Relaxed structures from a DFT study of the aqueous cleavage of the Si-Ge bond of SiH2(GeH3)-GeH3 (a cluster model of SiGe) by HCl; 3 further explicit waters, its parts already together

They can include metastable forms and fragments. Learned potentials proposed many of the starting structures.

The reactants' complex (1 Cl, 2 Ge, 15 H, 3 O and 1 Si atoms, singlet), relaxed in B3LYP-D4 in a continuum of water:
22
pbc="F F F"
Ge 0.31 -0.089 -2.767
Si -1.03 1.153 -1.226
Ge -2.623 -0.311 -0.206
Cl 1.793 2.098 2.6
O -0.221 -0.226 2.728
O 0.9 -1.558 0.919
O 2.543 0.221 0.281
H -0.524 -0.478 -4.006
H 0.806 -1.391 -2.105
H 1.539 0.711 -3.246
H -1.735 2.255 -1.935
H -0.168 1.758 -0.179
H -3.879 -0.468 -1.088
H -2.005 -1.711 -0.007
H -3.065 0.21 1.18
H 0.305 -1.768 0.176
H -1.114 0.089 2.51
H 2.382 0.887 1.005
H 0.347 -1.048 1.657
H 1.618 -0.86 0.586
H 3.466 -0.06 0.387
H 0.356 0.586 2.736

The products' complex (1 Cl, 2 Ge, 15 H, 3 O and 1 Si atoms, singlet), relaxed in B3LYP-D4 in a continuum of water:
22
pbc="F F F"
Ge -0.877 -0.044 1.758
Si 0.795 1.277 0.681
Ge 2.028 -2.699 -0.094
Cl 2.167 1.203 2.592
O -0.567 -0.766 -2.393
O -0.243 1.467 -0.993
O -2.671 2.457 -0.537
H -1.594 0.816 2.824
H -0.259 -1.257 2.481
H -1.953 -0.562 0.776
H 0.729 2.747 0.785
H 1.85 0.643 -0.129
H 0.504 -2.483 -0.125
H 2.659 -2.06 -1.343
H 2.325 -4.21 -0.083
H -3.035 1.992 0.234
H 0.068 -0.839 -3.123
H -1.155 1.86 -0.863
H -0.361 0.629 -1.533
H -0.359 -1.516 -1.811
H 2.606 -2.048 1.172
H -2.658 3.392 -0.277

An intermediate (1 Cl, 2 Ge, 15 H, 3 O and 1 Si atoms, singlet), relaxed in B3LYP-D4 in a continuum of water:
22
pbc="F F F"
Ge 1.87 0.506 0.631
Si 1.898 -1.663 -0.37
Ge -0.655 0.033 -2.569
Cl 2.766 -2.916 1.119
O -1.343 2.587 1.159
O -2.108 0.277 0.233
O -1.176 -1.562 1.826
H 3.33 0.886 0.958
H 1.257 1.591 -0.269
H 1.082 0.441 1.954
H 2.808 -1.788 -1.528
H 0.586 -2.281 -0.64
H -0.399 1.308 -3.485
H -1.043 -0.966 -3.744
H 0.877 -0.404 -2.469
H -1.869 3.321 0.803
H -1.816 1.183 0.594
H -1.823 -1.821 2.503
H -1.738 -0.439 0.854
H -1.644 0.166 -0.73
H -0.438 2.752 0.847
H -0.42 -1.21 2.323

A reactant or product on its own (1 Cl, 1 Ge, 5 H and 1 Si atoms, singlet), relaxed in B3LYP-D4 in a continuum of water:
8
pbc="F F F"
Cl -0.574 1.367 2.187
Si -0.787 -0.225 0.823
Ge 0.774 0.078 -0.957
H -0.547 -1.464 1.599
H -2.197 -0.189 0.369
H 0.502 1.424 -1.654
H 2.205 0.076 -0.39
H 0.624 -1.067 -1.977
